Relaxed structures from a DFT study of Cl at the coincidence interface of Cu(111) with bcc Ta(110)

They can include metastable forms and reference structures, such as a clean host or a free molecule. Learned potentials proposed many of the starting structures, and made any amorphous part.

A periodic cell (ClCu97Ta40), relaxed in r2SCAN with the first 24 atoms held:
138
Lattice="7.5846 4.379 0 -2.5282 8.7579 0 0.9129 1.7468 23.9855" pbc="T T T"
Ta 0.338 3.872 20.048
Ta 3.619 4.77 20.002
Ta 6.896 5.652 20.015
Ta 4.634 7.392 20.05
Ta -0.975 8.268 20.037
Ta 0.043 10.903 19.997
Ta 3.338 11.817 20.033
Ta 1.357 6.507 20.109
Ta 2.33 9.189 20.098
Ta 5.619 10.016 20.083
Cu 1.108 2.26 22.237
Cu 2.27 4.449 22.222
Cu 5.094 4.63 22.236
Cu 1.385 11.192 22.22
Cu 3.554 6.615 22.31
Cu 6.22 6.824 22.319
Cu 0.084 9.008 22.298
Cu 5.026 13.202 22.303
Cu 4.904 8.844 22.408
Cu 3.815 10.988 22.425
Cu 6.289 11.154 22.401
Cu 7.389 9.021 22.455
Cu 1.112 6.769 22.619
Cu 2.482 8.844 22.604
Cu 2.821 2.096 0.33
Cu 0.262 2.051 0.407
Cu 6.602 4.244 0.385
Cu 4.076 4.254 0.396
Cu -0.96 8.679 0.367
Cu 2.817 10.819 0.41
Cu 5.362 10.845 0.449
Cu 1.534 4.216 0.496
Cu 5.323 6.426 0.5
Cu 4.086 8.605 0.509
Cu 1.543 8.654 0.501
Cu -1.02 4.248 0.587
Cu 2.816 6.387 0.55
Cu 0.255 6.468 0.599
Cu 1.578 1.354 2.454
Cu 0.288 3.513 2.545
Cu 2.842 3.529 2.486
Cu 5.366 3.531 2.469
Cu 4.088 5.698 2.546
Cu 6.629 5.711 2.494
Cu 1.556 10.111 2.498
Cu 4.073 10.089 2.513
Cu 5.362 12.298 2.475
Cu -1.007 5.713 2.598
Cu 1.535 5.698 2.579
Cu 0.271 7.926 2.565
Cu 2.795 7.89 2.558
Cu 5.321 7.884 2.585
Cu 0.329 0.611 4.535
Cu 1.595 2.812 4.538
Cu 4.111 2.805 4.546
Cu 4.1 11.537 4.534
Cu 0.272 4.981 4.624
Cu 2.821 4.99 4.587
Cu 5.368 4.991 4.552
Cu -0.986 7.17 4.626
Cu 1.531 7.166 4.631
Cu 4.052 7.171 4.614
Cu 6.613 7.174 4.587
Cu 2.811 9.349 4.596
Cu 0.304 9.376 4.586
Cu 5.318 9.351 4.638
Cu 0.371 2.108 6.532
Cu 6.643 4.2 6.524
Cu 2.86 2.074 6.621
Cu 1.563 4.278 6.634
Cu 4.098 4.272 6.6
Cu 5.313 6.48 6.598
Cu 2.841 10.794 6.612
Cu 0.288 6.439 6.712
Cu 2.802 6.447 6.695
Cu -0.938 8.618 6.662
Cu 1.567 8.617 6.688
Cu 4.068 8.62 6.734
Cu 6.6 8.651 6.684
Cu 5.343 10.808 6.706
Cl 6.772 5.695 8.543
Cu 2.814 12.201 8.589
Cu 0.362 3.629 8.712
Cu 2.834 3.595 8.651
Cu 4.039 5.769 8.715
Cu -0.877 10.139 8.694
Cu 1.581 10.057 8.706
Cu -0.943 5.723 8.81
Cu 1.567 5.752 8.813
Cu 0.306 7.912 8.79
Cu 5.346 7.998 8.815
Cu 4.06 10.074 8.834
Cu 5.377 12.191 8.781
Cu 2.829 7.893 8.879
Cu 5.464 4.952 10.58
Cu 1.561 11.647 10.596
Cu 1.676 2.89 10.806
Cu 6.773 7.103 10.798
Cu 0.227 9.496 10.78
Cu 0.358 4.91 10.889
Cu 3.028 5.12 10.904
Cu -0.977 7.269 10.898
Cu 3.955 11.463 10.915
Cu 5.359 13.685 10.899
Cu 1.476 7.101 10.977
Cu 4.3 7.282 10.989
Cu 2.648 9.292 10.996
Cu 5.466 9.46 10.964
Ta 0.966 1.731 13.129
Ta 5.205 5.227 13.073
Ta 1.712 11.295 13.104
Ta 1.944 4.348 13.159
Ta -0.324 6.083 13.189
Ta 2.945 6.964 13.21
Ta 6.233 7.862 13.159
Ta 0.705 8.675 13.175
Ta 4.004 9.583 13.206
Ta 5.014 12.215 13.168
Ta 0.315 3.9 15.443
Ta 3.609 4.763 15.417
Ta 6.883 5.657 15.396
Ta 0.07 10.895 15.412
Ta 3.349 11.782 15.423
Ta 1.328 6.522 15.486
Ta 4.608 7.395 15.469
Ta -0.953 8.272 15.451
Ta 2.343 9.152 15.48
Ta 5.62 10.026 15.482
Ta 0.953 1.706 17.723
Ta 1.963 4.339 17.74
Ta 5.245 5.213 17.72
Ta 1.703 11.34 17.725
Ta -0.313 6.077 17.803
Ta 2.967 6.971 17.791
Ta 6.258 7.833 17.766
Ta 0.697 8.709 17.78
Ta 3.98 9.599 17.8
Ta 4.995 12.22 17.751

A periodic cell (ClCu98Ta40), relaxed in r2SCAN with the first 24 atoms held:
139
Lattice="7.5846 4.379 0 -2.5282 8.7579 0 0.9129 1.7468 23.9855" pbc="T T T"
Ta 0.338 3.872 20.048
Ta 3.619 4.77 20.002
Ta 6.896 5.652 20.015
Ta 4.634 7.392 20.05
Ta -0.975 8.268 20.037
Ta 0.043 10.903 19.997
Ta 3.338 11.817 20.033
Ta 1.357 6.507 20.109
Ta 2.33 9.189 20.098
Ta 5.619 10.016 20.083
Cu 1.108 2.26 22.237
Cu 2.27 4.449 22.222
Cu 5.094 4.63 22.236
Cu 1.385 11.192 22.22
Cu 3.554 6.615 22.31
Cu 6.22 6.824 22.319
Cu 0.084 9.008 22.298
Cu 5.026 13.202 22.303
Cu 4.904 8.844 22.408
Cu 3.815 10.988 22.425
Cu 6.289 11.154 22.401
Cu 7.389 9.021 22.455
Cu 1.112 6.769 22.619
Cu 2.482 8.844 22.604
Cu 2.849 2.094 0.323
Cu 0.289 2.045 0.403
Cu 4.103 4.249 0.391
Cu 6.629 4.24 0.38
Cu -0.928 8.676 0.359
Cu 2.848 10.815 0.404
Cu 5.396 10.843 0.437
Cu 1.559 4.211 0.489
Cu 2.842 6.383 0.543
Cu 5.349 6.419 0.498
Cu 4.117 8.6 0.5
Cu 1.574 8.65 0.497
Cu -0.99 4.239 0.588
Cu 0.287 6.461 0.596
Cu 1.633 1.349 2.44
Cu 0.34 3.503 2.543
Cu 2.89 3.521 2.475
Cu 5.418 3.524 2.458
Cu 4.135 5.688 2.542
Cu 6.678 5.703 2.487
Cu 2.852 7.885 2.547
Cu 1.613 10.107 2.484
Cu 4.132 10.087 2.496
Cu 5.418 12.293 2.459
Cu -0.952 5.706 2.586
Cu 1.589 5.689 2.574
Cu 0.33 7.919 2.55
Cu 5.371 7.876 2.581
Cu 0.404 0.61 4.511
Cu 1.658 2.796 4.536
Cu 4.187 2.801 4.526
Cu 5.444 4.978 4.543
Cu 4.181 11.545 4.524
Cu 0.345 4.968 4.614
Cu 2.894 4.971 4.582
Cu -0.904 7.168 4.599
Cu 1.615 7.155 4.61
Cu 4.136 7.151 4.613
Cu 6.685 7.16 4.581
Cu 2.896 9.348 4.565
Cu 5.399 9.342 4.618
Cu 0.386 9.37 4.557
Cu 6.761 4.251 6.543
Cu 0.427 2.073 6.566
Cu 2.954 2.072 6.586
Cu 1.651 4.254 6.622
Cu 4.203 4.259 6.589
Cu 5.447 6.435 6.626
Cu -0.841 8.635 6.613
Cu 1.67 8.603 6.638
Cu 2.945 10.799 6.577
Cu 0.381 6.425 6.683
Cu 2.902 6.418 6.679
Cu 4.168 8.593 6.685
Cu 6.695 8.614 6.672
Cu 5.444 10.794 6.655
Cu 3.009 12.274 8.536
Cu 2.947 3.56 8.62
Cu 6.796 5.721 8.566
Cu -0.826 10.122 8.637
Cu 1.696 10.055 8.62
Cu 5.512 12.269 8.637
Cu 0.436 3.518 8.678
Cu 4.218 5.723 8.696
Cu 0.437 7.896 8.724
Cu 4.189 10.016 8.723
Cu -0.848 5.696 8.753
Cu 1.681 5.683 8.779
Cu 2.942 7.839 8.8
Cu 5.486 7.886 8.767
Cu 5.606 4.97 10.537
Cu 1.771 11.593 10.474
Cu 4.258 11.489 10.626
Cu 6.867 7.071 10.729
Cu 0.376 9.472 10.713
Cu 5.508 13.706 10.682
Cu 1.802 2.88 10.765
Cu 0.415 4.887 10.822
Cu -0.808 7.218 10.784
Cu 3.146 5.036 10.902
Cu 1.623 7.062 10.895
Cu 2.803 9.271 10.857
Cu 5.522 9.417 10.9
Cu 4.369 7.23 10.952
Ta 1.055 11.183 12.93
Cl 3.252 11.797 13.041
Ta 5.47 12.334 13.037
Ta 0.828 1.826 13.059
Ta 1.848 4.443 13.139
Ta 5.158 5.365 13.082
Ta 6.182 7.879 13.116
Ta 0.698 8.552 13.119
Ta -0.329 5.998 13.153
Ta 2.964 6.973 13.175
Ta 4.018 9.514 13.176
Ta 3.564 4.771 15.428
Ta 6.878 5.661 15.418
Ta 0.263 3.911 15.472
Ta 1.333 6.525 15.503
Ta 4.585 7.402 15.462
Ta -0.932 8.271 15.504
Ta 2.303 9.156 15.457
Ta 5.597 10.028 15.484
Ta -0.009 10.902 15.452
Ta 3.325 11.794 15.457
Ta 0.929 1.714 17.731
Ta 5.234 5.21 17.723
Ta 1.688 11.344 17.738
Ta 1.959 4.348 17.753
Ta -0.33 6.075 17.815
Ta 2.966 6.974 17.794
Ta 6.232 7.839 17.771
Ta 0.695 8.71 17.78
Ta 3.959 9.604 17.787
Ta 4.986 12.221 17.763

A slab (ClCu98Ta40), relaxed in r2SCAN with the first 24 atoms held:
139
Lattice="7.5846 4.379 0 -2.5282 8.7579 0 0 0 34.55" pbc="T T F"
Ta 2.571 2.145 13.294
Ta 0.338 3.872 13.345
Ta 3.619 4.77 13.299
Ta 6.896 5.652 13.312
Ta 4.634 7.392 13.348
Ta -0.975 8.268 13.334
Ta 3.338 11.817 13.331
Ta 1.357 6.507 13.406
Ta 2.33 9.189 13.396
Ta 5.619 10.016 13.38
Cu 1.108 2.26 15.534
Cu 3.913 2.434 15.518
Cu 2.27 4.449 15.52
Cu 5.094 4.63 15.534
Cu 7.554 4.444 15.601
Cu 3.554 6.615 15.607
Cu 6.22 6.824 15.617
Cu 0.084 9.008 15.596
Cu -1.296 6.775 15.698
Cu 4.904 8.844 15.705
Cu 3.815 10.988 15.722
Cu -0.196 4.642 15.753
Cu 1.112 6.769 15.916
Cu 2.482 8.844 15.901
Cl 6.885 5.667 4.674
Ta 1.046 1.741 6.453
Ta 4.218 2.557 6.51
Ta 1.977 4.361 6.512
Ta 5.15 5.178 6.454
Ta -0.341 6.081 6.495
Ta 2.974 6.975 6.523
Ta 6.245 7.864 6.474
Ta 0.695 8.701 6.521
Ta 4.01 9.596 6.495
Ta 5.008 12.192 6.475
Ta 2.609 2.144 8.744
Ta 0.31 3.899 8.708
Ta 3.586 4.774 8.746
Ta 6.89 5.65 8.672
Ta 1.316 6.525 8.744
Ta 4.621 7.403 8.723
Ta -0.953 8.272 8.721
Ta 2.352 9.151 8.742
Ta 5.627 10.027 8.736
Ta 3.358 11.779 8.705
Ta 0.954 1.703 11.026
Ta 4.24 2.58 11.033
Ta 1.954 4.341 11.036
Ta 5.243 5.216 11.029
Ta 5 12.217 11.046
Ta -0.316 6.076 11.098
Ta 2.97 6.976 11.074
Ta 6.254 7.836 11.056
Ta 0.698 8.701 11.072
Ta 3.986 9.598 11.09
Cu 3.726 3.844 17.624
Cu -0.077 1.615 17.683
Cu 2.477 1.67 17.66
Cu 1.169 3.799 17.704
Cu 6.256 3.813 17.702
Cu 4.982 6.001 17.691
Cu -1.31 8.219 17.736
Cu 2.443 5.965 17.79
Cu 3.728 8.139 17.84
Cu 6.231 8.173 17.793
Cu 2.457 10.407 17.786
Cu 5.001 10.359 17.796
Cu -0.106 5.995 17.875
Cu 1.171 8.217 17.881
Cu 1.206 0.915 19.778
Cu -0.061 3.08 19.808
Cu 2.473 3.102 19.762
Cu 4.987 3.107 19.794
Cu 3.735 5.273 19.797
Cu 6.261 5.281 19.782
Cu 1.183 9.68 19.844
Cu 3.709 9.65 19.847
Cu 4.983 11.851 19.806
Cu -1.354 5.256 19.877
Cu 1.191 5.259 19.851
Cu 2.446 7.449 19.873
Cu 4.988 7.444 19.851
Cu -0.093 7.467 19.877
Cu 1.206 2.369 21.862
Cu 3.724 2.378 21.875
Cu -0.074 4.544 21.906
Cu 2.465 4.552 21.878
Cu 4.995 4.56 21.869
Cu 7.521 4.559 21.862
Cu -1.351 6.739 21.908
Cu 1.182 6.734 21.917
Cu 3.719 6.733 21.903
Cu 6.258 6.739 21.886
Cu -0.078 8.939 21.895
Cu 2.446 8.931 21.907
Cu 4.971 8.922 21.912
Cu 3.717 11.126 21.881
Cu -0.063 1.63 23.94
Cu 2.46 1.635 23.947
Cu 1.197 3.817 23.95
Cu 3.727 3.823 23.946
Cu 6.254 3.822 23.941
Cu -0.08 6.004 23.969
Cu 2.454 6.003 23.961
Cu 4.989 6.006 23.953
Cu -1.338 8.199 23.954
Cu 1.185 8.196 23.966
Cu 3.713 8.192 23.966
Cu 6.246 8.193 23.962
Cu 2.454 10.39 23.953
Cu 4.976 10.385 23.963
Cu 1.193 0.904 26.008
Cu -0.072 3.091 26.01
Cu 2.458 3.094 26.009
Cu 4.986 3.094 26.007
Cu -1.343 5.279 26.021
Cu 1.188 5.279 26.017
Cu 3.72 5.282 26.013
Cu 6.252 5.282 26.006
Cu -0.078 7.47 26.021
Cu 2.45 7.468 26.021
Cu 4.98 7.469 26.018
Cu 1.19 9.662 26.014
Cu 3.714 9.659 26.018
Cu 4.981 11.85 26.012
Cu 1.192 2.366 28.05
Cu 3.719 2.366 28.052
Cu -0.076 4.553 28.058
Cu 2.455 4.554 28.054
Cu 4.984 4.556 28.05
Cu 7.511 4.556 28.05
Cu -1.341 6.744 28.06
Cu 1.187 6.743 28.062
Cu 3.717 6.743 28.059
Cu 6.247 6.744 28.052
Cu -0.075 8.934 28.057
Cu 2.451 8.933 28.06
Cu 4.979 8.932 28.061
Cu 3.717 11.124 28.055

A slab (ClCu98Ta40), relaxed in r2SCAN with the first 24 atoms held:
139
Lattice="7.5846 4.379 0 -2.5282 8.7579 0 0 0 34.55" pbc="T T F"
Ta 2.571 2.145 13.294
Ta 0.338 3.872 13.345
Ta 3.619 4.77 13.299
Ta 6.896 5.652 13.312
Ta 4.634 7.392 13.348
Ta -0.975 8.268 13.334
Ta 3.338 11.817 13.331
Ta 1.357 6.507 13.406
Ta 2.33 9.189 13.396
Ta 5.619 10.016 13.38
Cu 1.108 2.26 15.534
Cu 3.913 2.434 15.518
Cu 2.27 4.449 15.52
Cu 5.094 4.63 15.534
Cu 7.554 4.444 15.601
Cu 3.554 6.615 15.607
Cu 6.22 6.824 15.617
Cu 0.084 9.008 15.596
Cu -1.296 6.775 15.698
Cu 4.904 8.844 15.705
Cu 3.815 10.988 15.722
Cu -0.196 4.642 15.753
Cu 1.112 6.769 15.916
Cu 2.482 8.844 15.901
Ta 0.951 1.711 6.493
Ta 4.236 2.575 6.497
Ta 1.959 4.341 6.498
Ta 5.245 5.205 6.494
Ta -0.32 6.085 6.509
Ta 2.973 6.966 6.508
Ta 6.254 7.837 6.502
Ta 0.695 8.709 6.507
Ta 3.989 9.589 6.51
Ta 5 12.216 6.501
Ta 2.593 2.144 8.71
Ta 0.313 3.9 8.724
Ta 3.602 4.774 8.712
Ta 6.891 5.649 8.711
Ta 1.326 6.525 8.743
Ta 4.612 7.402 8.733
Ta -0.944 8.272 8.731
Ta 2.342 9.149 8.742
Ta 5.627 10.026 8.744
Ta 3.355 11.776 8.721
Ta 0.956 1.706 11.03
Ta 4.231 2.579 11.036
Ta 1.962 4.342 11.039
Ta 5.241 5.212 11.033
Ta -0.312 6.076 11.094
Ta 2.967 6.973 11.077
Ta 6.252 7.835 11.064
Ta 0.702 8.704 11.075
Ta 3.981 9.598 11.086
Ta 5.002 12.217 11.054
Cu 3.727 3.844 17.625
Cu -0.077 1.615 17.684
Cu 2.477 1.67 17.659
Cu 1.17 3.799 17.704
Cu 6.256 3.814 17.703
Cu 4.984 6 17.691
Cu -1.31 8.219 17.737
Cu 2.443 5.965 17.79
Cu 3.729 8.14 17.84
Cu 6.232 8.173 17.794
Cu 2.458 10.407 17.785
Cu 5 10.36 17.798
Cu -0.106 5.997 17.876
Cu 1.171 8.216 17.881
Cu 1.206 0.915 19.778
Cu -0.059 3.08 19.809
Cu 2.473 3.102 19.764
Cu 4.987 3.107 19.794
Cu 3.735 5.273 19.795
Cu 6.264 5.281 19.784
Cu 4.989 7.444 19.85
Cu 1.183 9.68 19.843
Cu 3.709 9.65 19.847
Cu 4.984 11.852 19.807
Cu -1.353 5.256 19.877
Cu 1.189 5.259 19.852
Cu 2.447 7.45 19.873
Cu -0.092 7.47 19.881
Cu 1.207 2.368 21.864
Cu 3.725 2.378 21.875
Cu -0.078 4.541 21.911
Cu 2.465 4.553 21.877
Cu 4.995 4.56 21.865
Cu 7.526 4.558 21.868
Cu -1.35 6.736 21.908
Cu 1.182 6.733 21.917
Cu 3.719 6.732 21.902
Cu 6.258 6.739 21.885
Cu -0.076 8.943 21.901
Cu 2.446 8.931 21.907
Cu 4.972 8.919 21.911
Cu 3.719 11.125 21.881
Cu -0.063 1.632 23.937
Cu 1.199 3.821 23.95
Cu 3.726 3.827 23.945
Cu 6.253 3.825 23.934
Cu 2.462 1.645 23.957
Cu -0.075 6.002 23.968
Cu 2.455 6.003 23.964
Cu 4.984 6.006 23.952
Cu -1.327 8.193 23.96
Cu 1.188 8.194 23.965
Cu 3.71 8.189 23.966
Cu 6.237 8.188 23.973
Cu 2.455 10.39 23.952
Cu 4.978 10.382 23.959
Cu 1.193 0.901 25.993
Cu -0.067 3.093 25.997
Cu 2.459 3.115 26.035
Cu 4.984 3.093 25.995
Cu -1.339 5.282 26.008
Cu 1.198 5.284 26.037
Cu 3.714 5.286 26.034
Cu 6.252 5.285 25.995
Cu -0.058 7.459 26.046
Cu 2.451 7.459 26.041
Cu 4.962 7.458 26.046
Cu 1.187 9.657 26.002
Cu 3.716 9.657 26.008
Cu 4.98 11.851 25.997
Cu 1.182 2.349 28.04
Cu 3.728 2.355 28.044
Cu -0.109 4.534 28.029
Cu 5.021 4.532 28.021
Cu 7.518 4.553 28.042
Cu -1.36 6.746 28.049
Cu 6.264 6.735 28.044
Cu -0.084 8.95 28.047
Cu 2.452 8.971 28.032
Cu 3.724 11.125 28.048
Cu 2.455 4.498 28.111
Cu 1.138 6.772 28.115
Cu 3.766 6.769 28.117
Cu 4.982 8.95 28.053
Cl 2.448 6.006 29.927

A slab (ClCu97Ta40), relaxed in r2SCAN with the first 24 atoms held:
138
Lattice="7.5846 4.379 0 -2.5282 8.7579 0 0 0 34.55" pbc="T T F"
Ta 2.571 2.145 13.294
Ta 0.338 3.872 13.345
Ta 3.619 4.77 13.299
Ta 6.896 5.652 13.312
Ta 4.634 7.392 13.348
Ta -0.975 8.268 13.334
Ta 3.338 11.817 13.331
Ta 1.357 6.507 13.406
Ta 2.33 9.189 13.396
Ta 5.619 10.016 13.38
Cu 1.108 2.26 15.534
Cu 3.913 2.434 15.518
Cu 2.27 4.449 15.52
Cu 5.094 4.63 15.534
Cu 7.554 4.444 15.601
Cu 3.554 6.615 15.607
Cu 6.22 6.824 15.617
Cu 0.084 9.008 15.596
Cu -1.296 6.775 15.698
Cu 4.904 8.844 15.705
Cu 3.815 10.988 15.722
Cu -0.196 4.642 15.753
Cu 1.112 6.769 15.916
Cu 2.482 8.844 15.901
Cl 3.357 11.764 4.681
Ta 0.97 1.731 6.507
Ta 4.139 2.546 6.457
Ta 1.96 4.349 6.513
Ta 5.235 5.233 6.47
Ta -0.321 6.076 6.524
Ta 2.994 6.972 6.495
Ta 6.233 7.831 6.488
Ta 0.678 8.687 6.521
Ta 3.998 9.564 6.482
Ta 5.093 12.246 6.462
Ta 2.578 2.143 8.745
Ta 0.303 3.899 8.726
Ta 3.611 4.774 8.703
Ta 6.887 5.647 8.696
Ta 1.337 6.526 8.745
Ta 4.613 7.402 8.727
Ta 2.345 9.151 8.725
Ta 5.617 10.025 8.734
Ta 3.354 11.776 8.682
Ta -0.929 8.272 8.764
Ta 0.948 1.705 11.026
Ta 4.234 2.582 11.033
Ta 1.966 4.345 11.037
Ta 5.243 5.212 11.027
Ta 4.999 12.213 11.05
Ta -0.316 6.073 11.091
Ta 2.971 6.973 11.081
Ta 6.249 7.835 11.068
Ta 0.71 8.706 11.071
Ta 3.98 9.597 11.078
Cu 3.725 3.844 17.623
Cu -0.078 1.615 17.683
Cu 2.476 1.67 17.661
Cu 1.168 3.798 17.704
Cu 6.255 3.814 17.702
Cu 4.981 6.001 17.692
Cu -1.311 8.219 17.735
Cu 2.443 5.965 17.79
Cu 3.728 8.14 17.841
Cu 6.231 8.174 17.792
Cu 2.456 10.407 17.787
Cu 4.999 10.36 17.796
Cu -0.107 5.996 17.874
Cu 1.17 8.217 17.881
Cu 1.204 0.914 19.779
Cu -0.062 3.08 19.809
Cu 2.471 3.102 19.762
Cu 4.985 3.108 19.795
Cu 1.19 5.259 19.848
Cu 3.735 5.273 19.797
Cu 6.261 5.281 19.784
Cu 1.181 9.679 19.844
Cu 3.708 9.652 19.847
Cu 4.981 11.853 19.808
Cu -1.355 5.258 19.875
Cu 2.447 7.45 19.872
Cu 4.99 7.446 19.851
Cu -0.095 7.468 19.876
Cu 1.202 2.367 21.862
Cu 3.72 2.375 21.875
Cu -0.075 4.545 21.901
Cu 2.465 4.55 21.875
Cu 4.995 4.558 21.872
Cu 7.519 4.559 21.871
Cu -1.353 6.741 21.91
Cu 1.182 6.733 21.912
Cu 3.722 6.733 21.9
Cu 6.258 6.739 21.889
Cu -0.081 8.937 21.897
Cu 2.445 8.93 21.905
Cu 4.971 8.925 21.911
Cu 3.714 11.127 21.883
Cu 2.451 1.629 23.945
Cu 1.193 3.816 23.943
Cu 3.724 3.819 23.944
Cu -0.066 1.628 23.951
Cu 6.253 3.823 23.952
Cu -0.081 6.006 23.964
Cu 2.457 6.003 23.952
Cu 4.992 6.003 23.954
Cu -1.345 8.2 23.967
Cu 1.182 8.193 23.96
Cu 3.714 8.194 23.961
Cu 6.246 8.196 23.959
Cu 2.449 10.39 23.951
Cu 4.972 10.392 23.963
Cu 1.169 0.894 26.044
Cu -0.074 3.085 26.007
Cu 2.456 3.09 25.995
Cu 4.993 3.099 26.006
Cu -1.347 5.283 26.008
Cu 1.189 5.281 26.004
Cu 3.72 5.282 26.002
Cu 6.268 5.273 26.042
Cu -0.089 7.475 26.018
Cu 2.449 7.47 26.01
Cu 4.978 7.466 26.006
Cu 1.183 9.663 26.001
Cu 3.714 9.66 26.008
Cu 4.978 11.875 26.05
Cu 1.202 2.389 28.016
Cu 3.715 2.365 28.047
Cu 4.959 4.553 28.018
Cu -1.329 6.723 28.028
Cu 3.716 6.741 28.05
Cu 6.233 6.767 28.02
Cu -0.054 8.934 28.023
Cu 3.7 11.103 28.025
Cu -0.075 4.55 28.054
Cu 2.449 4.563 28.05
Cu 1.185 6.743 28.053
Cu 2.453 8.926 28.057
Cu 4.973 8.939 28.058

A slab (ClCu98Ta40), relaxed in r2SCAN with the first 24 atoms held:
139
Lattice="7.5846 4.379 0 -2.5282 8.7579 0 0 0 34.55" pbc="T T F"
Ta 2.571 2.145 13.294
Ta 0.338 3.872 13.345
Ta 3.619 4.77 13.299
Ta 6.896 5.652 13.312
Ta 4.634 7.392 13.348
Ta -0.975 8.268 13.334
Ta 3.338 11.817 13.331
Ta 1.357 6.507 13.406
Ta 2.33 9.189 13.396
Ta 5.619 10.016 13.38
Cu 1.108 2.26 15.534
Cu 3.913 2.434 15.518
Cu 2.27 4.449 15.52
Cu 5.094 4.63 15.534
Cu 7.554 4.444 15.601
Cu 3.554 6.615 15.607
Cu 6.22 6.824 15.617
Cu 0.084 9.008 15.596
Cu -1.296 6.775 15.698
Cu 4.904 8.844 15.705
Cu 3.815 10.988 15.722
Cu -0.196 4.642 15.753
Cu 1.112 6.769 15.916
Cu 2.482 8.844 15.901
Ta 0.952 1.709 6.494
Ta 4.237 2.573 6.498
Ta 1.96 4.339 6.499
Ta 5.246 5.204 6.495
Ta -0.319 6.083 6.509
Ta 2.973 6.964 6.509
Ta 6.255 7.835 6.503
Ta 0.695 8.706 6.507
Ta 3.989 9.587 6.511
Ta 5.001 12.215 6.501
Ta 2.593 2.142 8.711
Ta 0.313 3.898 8.725
Ta 3.603 4.772 8.712
Ta 6.891 5.647 8.711
Ta 1.327 6.524 8.744
Ta 4.613 7.401 8.734
Ta -0.943 8.27 8.731
Ta 2.342 9.147 8.742
Ta 5.628 10.025 8.744
Ta 3.356 11.774 8.721
Ta 0.956 1.705 11.03
Ta 4.232 2.578 11.037
Ta 1.962 4.341 11.04
Ta 5.241 5.211 11.033
Ta -0.311 6.075 11.094
Ta 2.967 6.973 11.076
Ta 6.253 7.834 11.064
Ta 0.702 8.703 11.075
Ta 3.982 9.597 11.086
Ta 5.002 12.215 11.054
Cu 3.725 3.844 17.625
Cu -0.077 1.615 17.683
Cu 2.477 1.67 17.661
Cu 1.169 3.798 17.704
Cu 6.257 3.814 17.701
Cu 4.982 6.001 17.691
Cu -1.31 8.219 17.736
Cu 2.443 5.966 17.789
Cu 3.728 8.139 17.84
Cu 6.232 8.173 17.794
Cu 2.456 10.408 17.787
Cu 5.001 10.359 17.796
Cu -0.105 5.994 17.875
Cu 1.172 8.216 17.882
Cu 1.205 0.915 19.777
Cu -0.06 3.08 19.81
Cu 2.473 3.103 19.765
Cu 4.987 3.109 19.795
Cu 3.735 5.274 19.797
Cu 6.262 5.281 19.781
Cu 1.182 9.68 19.846
Cu 3.708 9.65 19.847
Cu 4.983 11.851 19.807
Cu -1.354 5.257 19.877
Cu 1.193 5.26 19.85
Cu 2.446 7.449 19.876
Cu 4.988 7.445 19.85
Cu -0.093 7.467 19.875
Cu 1.208 2.368 21.863
Cu 3.726 2.378 21.876
Cu -0.073 4.545 21.904
Cu 2.468 4.553 21.883
Cu 4.996 4.564 21.87
Cu 7.521 4.559 21.861
Cu -1.353 6.739 21.91
Cu 1.179 6.733 21.917
Cu 3.72 6.735 21.903
Cu 6.258 6.74 21.883
Cu -0.08 8.937 21.896
Cu 2.445 8.931 21.91
Cu 4.97 8.923 21.913
Cu 3.716 11.126 21.882
Cu -0.065 1.632 23.934
Cu 2.468 1.631 23.947
Cu 1.199 3.817 23.942
Cu 3.735 3.823 23.948
Cu 6.253 3.822 23.939
Cu -0.087 6.001 23.971
Cu 2.453 6.013 23.961
Cu 4.989 6.016 23.956
Cu -1.346 8.197 23.959
Cu 1.184 8.197 23.966
Cu 3.712 8.196 23.973
Cu 6.244 8.197 23.96
Cu 2.457 10.39 23.958
Cu 4.972 10.384 23.969
Cu 1.194 0.906 25.992
Cu -0.069 3.091 25.997
Cu 2.46 3.095 25.993
Cu 4.999 3.086 26.024
Cu -1.356 5.273 26.042
Cu 1.189 5.28 26
Cu 3.72 5.284 25.997
Cu 6.251 5.285 25.992
Cu -0.081 7.47 26.007
Cu 2.451 7.484 26.037
Cu 4.979 7.485 26.037
Cu 1.204 9.657 26.031
Cu 3.714 9.66 26.049
Cu 4.969 11.842 26.031
Cu 1.19 2.367 28.039
Cu 3.686 2.388 28.029
Cu -0.057 4.547 28.045
Cu 2.45 4.554 28.044
Cu 4.982 4.57 28.038
Cu 7.516 4.574 28.038
Cu 1.179 6.729 28.049
Cu 3.715 6.706 28.037
Cu 6.261 6.736 28.04
Cu -1.312 6.762 28.041
Cu -0.091 8.936 28.045
Cu 2.411 8.911 28.116
Cu 5.017 8.909 28.122
Cu 3.715 11.17 28.111
Cl 3.715 9.669 29.945
